Relaxed structures: RbCdCl3

Biaxial strain was applied to RbCdCl3 in the (10-10) plane. Positive strain is tensile. Indices refer to the conventional cell of the ordered crystal (P63/mmc). The atoms and the rest of the lattice relaxed, so that the only stress is the imposed one.

RbCdCl3 (P63/mmc), relaxed in HSE06:
{"group": "P6_3/mmc", "cell": {"a": 7.295, "c": 6.56}, "sites": [["Cd", "2a", 0, 0, 0], ["Cl", "6h", 0.1635, 0.327, 0.25], ["Rb", "2d", "1/3", "2/3", 0.75]]}

RbCdCl3 (P63/mmc), relaxed in r2SCAN+D3(BJ)-ATM+SOC:
{"group": "P6_3/mmc", "cell": {"a": 7.152, "c": 6.411}, "sites": [["Cd", "2a", 0, 0, 0], ["Cl", "6h", 0.168, 0.336, 0.25], ["Rb", "2d", "1/3", "2/3", 0.75]]}

RbCdCl3 (P63/mmc), -1.5% biaxial strain in the (10-10) plane, relaxed in HSE06:
{"group": "Cmcm", "cell": {"a": 7.187, "b": 12.753, "c": 6.463}, "sites": [["Cd", "4a", 0, 0, 0], ["Cl", "4c", 0, 0.1636, 0.75], ["Cl", "8g", 0.2491, 0.0819, 0.25], ["Rb", "4c", 0, 0.3326, 0.25]]}

RbCdCl3 (P63/mmc), -1.5% biaxial strain in the (10-10) plane, relaxed in PBEsol:
{"group": "Cmcm", "cell": {"a": 7.024, "b": 12.469, "c": 6.34}, "sites": [["Cd", "4a", 0, 0, 0], ["Cl", "4c", 0, 0.1671, 0.75], ["Cl", "8g", 0.2458, 0.4162, 0.75], ["Rb", "4c", 0, 0.3325, 0.25]]}

RbCdCl3 (P63/mmc), -1.5% biaxial strain in the (10-10) plane, relaxed in r2SCAN:
{"group": "Cmcm", "cell": {"a": 7.106, "b": 12.61, "c": 6.369}, "sites": [["Cd", "4a", 0, 0, 0], ["Cl", "4c", 0, 0.1665, 0.75], ["Cl", "8g", 0.2468, 0.4165, 0.75], ["Rb", "4c", 0, 0.3323, 0.25]]}

RbCdCl3 (P63/mmc), -1.5% biaxial strain in the (10-10) plane, relaxed in r2SCAN+D3(BJ)-ATM+SOC:
{"group": "Cmcm", "cell": {"a": 7.045, "b": 12.504, "c": 6.315}, "sites": [["Cd", "4a", 0, 0, 0], ["Cl", "4c", 0, 0.1681, 0.75], ["Cl", "8g", 0.2446, 0.4157, 0.75], ["Rb", "4c", 0, 0.3319, 0.25]]}

RbCdCl3 (P63/mmc), -0.75% biaxial strain in the (10-10) plane, relaxed in HSE06:
{"group": "Cmcm", "cell": {"a": 7.241, "b": 12.693, "c": 6.512}, "sites": [["Cd", "4a", 0, 0, 0], ["Cl", "4c", 0, 0.1635, 0.75], ["Cl", "8g", 0.2472, 0.0818, 0.25], ["Rb", "4c", 0, 0.333, 0.25]]}

RbCdCl3 (P63/mmc), -0.75% biaxial strain in the (10-10) plane, relaxed in PBEsol:
{"group": "Cmcm", "cell": {"a": 7.077, "b": 12.409, "c": 6.389}, "sites": [["Cd", "4a", 0, 0, 0], ["Cl", "4c", 0, 0.167, 0.75], ["Cl", "8g", 0.2476, 0.4164, 0.75], ["Rb", "4c", 0, 0.333, 0.25]]}

RbCdCl3 (P63/mmc), -0.75% biaxial strain in the (10-10) plane, relaxed in r2SCAN:
{"group": "Cmcm", "cell": {"a": 7.16, "b": 12.552, "c": 6.418}, "sites": [["Cd", "4a", 0, 0, 0], ["Cl", "4c", 0, 0.1665, 0.75], ["Cl", "8g", 0.2486, 0.4167, 0.75], ["Rb", "4c", 0, 0.3328, 0.25]]}

RbCdCl3 (P63/mmc), -0.75% biaxial strain in the (10-10) plane, relaxed in r2SCAN+D3(BJ)-ATM+SOC:
{"group": "Cmcm", "cell": {"a": 7.098, "b": 12.443, "c": 6.363}, "sites": [["Cd", "4a", 0, 0, 0], ["Cl", "4c", 0, 0.1681, 0.75], ["Cl", "8g", 0.2462, 0.4159, 0.75], ["Rb", "4c", 0, 0.3329, 0.25]]}

RbCdCl3 (P63/mmc), +0.75% biaxial strain in the (10-10) plane, relaxed in HSE06:
{"group": "Cmcm", "cell": {"a": 7.351, "b": 12.576, "c": 6.611}, "sites": [["Cd", "4a", 0, 0, 0], ["Cl", "4c", 0, 0.1635, 0.75], ["Cl", "8g", 0.2432, 0.0818, 0.25], ["Rb", "4c", 0, 0.3336, 0.25]]}

RbCdCl3 (P63/mmc), +0.75% biaxial strain in the (10-10) plane, relaxed in PBEsol:
{"group": "Cmcm", "cell": {"a": 7.184, "b": 12.294, "c": 6.485}, "sites": [["Cd", "4a", 0, 0, 0], ["Cl", "4c", 0, 0.1669, 0.75], ["Cl", "8g", 0.2484, 0.0834, 0.25], ["Rb", "4c", 0, 0.3337, 0.25]]}

RbCdCl3 (P63/mmc), +0.75% biaxial strain in the (10-10) plane, relaxed in r2SCAN:
{"group": "Cmcm", "cell": {"a": 7.268, "b": 12.439, "c": 6.515}, "sites": [["Cd", "4a", 0, 0, 0], ["Cl", "4c", 0, 0.1664, 0.75], ["Cl", "8g", 0.2477, 0.0831, 0.25], ["Rb", "4c", 0, 0.3337, 0.25]]}

RbCdCl3 (P63/mmc), +0.75% biaxial strain in the (10-10) plane, relaxed in r2SCAN+D3(BJ)-ATM+SOC:
{"group": "Cmcm", "cell": {"a": 7.206, "b": 12.331, "c": 6.459}, "sites": [["Cd", "4a", 0, 0, 0], ["Cl", "4c", 0, 0.168, 0.75], ["Cl", "8g", 0.2499, 0.4161, 0.75], ["Rb", "4c", 0, 0.3338, 0.25]]}

RbCdCl3 (P63/mmc), +1.5% biaxial strain in the (10-10) plane, relaxed in HSE06:
{"group": "Cmcm", "cell": {"a": 7.406, "b": 12.52, "c": 6.66}, "sites": [["Cd", "4a", 0, 0, 0], ["Cl", "4c", 0, 0.1634, 0.75], ["Cl", "8g", 0.2412, 0.0818, 0.25], ["Rb", "4c", 0, 0.3339, 0.25]]}

RbCdCl3 (P63/mmc), +1.5% biaxial strain in the (10-10) plane, relaxed in PBEsol:
{"group": "Cmcm", "cell": {"a": 7.238, "b": 12.239, "c": 6.533}, "sites": [["Cd", "4a", 0, 0, 0], ["Cl", "4c", 0, 0.1669, 0.75], ["Cl", "8g", 0.2464, 0.0833, 0.25], ["Rb", "4c", 0, 0.334, 0.25]]}

RbCdCl3 (P63/mmc), +1.5% biaxial strain in the (10-10) plane, relaxed in r2SCAN:
{"group": "Cmcm", "cell": {"a": 7.322, "b": 12.385, "c": 6.563}, "sites": [["Cd", "4a", 0, 0, 0], ["Cl", "4c", 0, 0.1663, 0.75], ["Cl", "8g", 0.2457, 0.0831, 0.25], ["Rb", "4c", 0, 0.334, 0.25]]}

RbCdCl3 (P63/mmc), +1.5% biaxial strain in the (10-10) plane, relaxed in r2SCAN+D3(BJ)-ATM+SOC:
{"group": "Cmcm", "cell": {"a": 7.259, "b": 12.276, "c": 6.507}, "sites": [["Cd", "4a", 0, 0, 0], ["Cl", "4c", 0, 0.1679, 0.75], ["Cl", "8g", 0.2482, 0.0838, 0.25], ["Rb", "4c", 0, 0.3342, 0.25]]}

RbCdCl3 (P63/mmc), +1.5% biaxial strain in the (10-10) plane, other dimensions held, relaxed in HSE06:
{"group": "Cmcm", "cell": {"a": 7.406, "b": 12.637, "c": 6.66}, "sites": [["Cd", "4a", 0, 0, 0], ["Cl", "4c", 0, 0.1623, 0.75], ["Cl", "8g", 0.241, 0.0812, 0.25], ["Rb", "4c", 0, 0.3335, 0.25]]}

RbCdCl3 (P63/mmc), +1.5% biaxial strain in the (10-10) plane, other dimensions held, relaxed in PBEsol:
{"group": "Cmcm", "cell": {"a": 7.238, "b": 12.351, "c": 6.533}, "sites": [["Cd", "4a", 0, 0, 0], ["Cl", "4c", 0, 0.1658, 0.75], ["Cl", "8g", 0.2462, 0.0829, 0.25], ["Rb", "4c", 0, 0.3336, 0.25]]}

RbCdCl3 (P63/mmc), +1.5% biaxial strain in the (10-10) plane, other dimensions held, relaxed in r2SCAN:
{"group": "Cmcm", "cell": {"a": 7.322, "b": 12.495, "c": 6.563}, "sites": [["Cd", "4a", 0, 0, 0], ["Cl", "4c", 0, 0.1653, 0.75], ["Cl", "8g", 0.2455, 0.0826, 0.25], ["Rb", "4c", 0, 0.3337, 0.25]]}

RbCdCl3 (P63/mmc), +1.5% biaxial strain in the (10-10) plane, other dimensions held, relaxed in r2SCAN+D3(BJ)-ATM+SOC:
{"group": "Cmcm", "cell": {"a": 7.259, "b": 12.388, "c": 6.507}, "sites": [["Cd", "4a", 0, 0, 0], ["Cl", "4c", 0, 0.1669, 0.75], ["Cl", "8g", 0.2481, 0.0834, 0.25], ["Rb", "4c", 0, 0.3338, 0.25]]}
